Relaxed point defects in GaCrB2O6 (R-3)

Each is one defect in a periodic cell, named by the atoms that it adds and removes. Nearby atoms may have rearranged, and its site needn't be the most stable one. Unless it was free, the lattice is the bulk crystal's, which may come from another functional.

One O vacancy (B26Cr13Ga13O77, net moment 39 μB), relaxed in r2SCAN:
129
Lattice="2.2883 9.2479 4.7484 9.1531 2.6423 -4.7484 -6.8648 6.6057 -4.7484" pbc="T T T"
Cr 0.029 7.94 -7.114
Cr 4.516 7.975 -7.095
Cr 2.298 11.896 -7.127
B 4.575 5.296 -5.927
O 5.951 5.294 -5.928
O -0.674 6.487 -5.921
O 3.883 6.487 -5.913
O -2.961 8.059 -5.924
O 1.698 8.082 -5.921
O 6.144 8.069 -5.911
B -2.273 9.25 -5.923
O -0.892 9.256 -5.923
B 2.421 9.252 -5.923
O 1.698 10.422 -5.94
O 3.888 12.013 -5.94
O 1.384 13.215 -5.927
B 4.581 13.207 -5.925
O 3.888 14.397 -5.926
Ga 4.51 10.511 -4.783
Ga -2.285 6.606 -4.741
Ga 2.295 6.602 -4.739
Ga 6.859 6.612 -4.749
Ga 0.023 10.564 -4.746
Ga 2.289 14.535 -4.746
O 7.56 2.781 -3.566
O 0.913 3.966 -3.561
B 2.289 3.966 -3.561
O 5.491 3.964 -3.564
B 6.868 3.97 -3.568
O -1.609 5.161 -3.558
O 2.977 5.159 -3.556
O 7.553 5.162 -3.569
O -3.89 6.746 -3.56
O 0.693 6.741 -3.565
O 5.267 6.734 -3.556
O -5.948 7.922 -3.553
B -4.571 7.936 -3.568
O -1.374 7.929 -3.565
B 0.001 7.93 -3.565
O 3.204 7.936 -3.572
B 4.579 7.923 -3.558
O 7.775 7.927 -3.566
O -3.889 9.13 -3.572
O 0.691 9.122 -3.568
O 5.258 9.117 -3.564
O -1.591 10.701 -3.565
O 7.546 10.698 -3.571
B -2.282 11.891 -3.566
O 0.913 11.89 -3.571
B 2.289 11.896 -3.556
O 5.469 11.874 -3.58
B 6.843 11.884 -3.576
O -1.598 13.085 -3.567
O 2.975 13.086 -3.566
O 0.695 14.668 -3.56
O 5.266 14.667 -3.565
O 3.201 15.854 -3.563
B 4.576 15.856 -3.574
O 5.256 17.052 -3.589
O 2.975 10.704 -3.532
Cr -0.006 5.289 -2.371
Cr 4.583 5.283 -2.367
Cr 2.288 9.249 -2.363
Cr -2.291 9.253 -2.373
Cr 6.864 9.251 -2.373
Cr 0.001 13.216 -2.371
Cr 4.581 13.207 -2.377
O -0.689 1.454 -1.18
B -0.003 2.647 -1.18
O 1.374 2.648 -1.176
O -0.694 3.838 -1.181
O 3.898 3.833 -1.177
O 1.602 5.415 -1.179
O 6.198 5.403 -1.179
B -2.308 6.608 -1.177
O -0.93 6.61 -1.179
B 2.289 6.607 -1.176
O 3.665 6.612 -1.179
B 6.873 6.604 -1.177
O -3.005 7.796 -1.19
O 1.595 7.796 -1.176
O 6.178 7.792 -1.177
O -0.688 9.377 -1.18
O 3.893 9.379 -1.173
O 8.466 9.378 -1.178
O -3.199 10.573 -1.18
B -0.002 10.571 -1.178
O 1.374 10.574 -1.175
B 4.577 10.574 -1.175
O 5.954 10.576 -1.176
B 9.152 10.571 -1.18
O 10.528 10.573 -1.183
O -0.691 11.762 -1.18
O 3.887 11.764 -1.171
O 8.462 11.761 -1.179
O -2.971 13.343 -1.184
O 1.604 13.348 -1.178
O 6.179 13.349 -1.178
B -2.286 14.536 -1.178
O -0.909 14.54 -1.178
B 2.295 14.539 -1.178
O 3.671 14.539 -1.179
O -2.975 15.728 -1.178
Ga -0.002 0.004 -0.005
Ga 2.291 3.97 -0.001
Ga -0.008 7.929 0.004
Ga 4.581 7.931 0.006
Ga -2.285 11.898 0.01
Ga 2.285 11.896 0.007
Ga 6.867 11.895 0.003
O 0.691 4.1 1.176
B -0.002 5.289 1.18
O 3.206 5.285 1.181
O 0.684 6.482 1.183
O 2.98 8.061 1.185
O 0.911 9.249 1.183
B 2.287 9.251 1.185
O 5.498 9.254 1.187
B 6.875 9.256 1.192
O -1.616 10.435 1.181
O 2.974 10.445 1.188
O 7.565 10.448 1.196
O 0.683 12.026 1.185
O 5.269 12.024 1.187
O -1.386 13.216 1.185
B -0.015 13.217 1.188
Cr 2.29 6.606 2.375
Cr -0.008 10.572 2.372
Cr 4.581 10.573 2.379
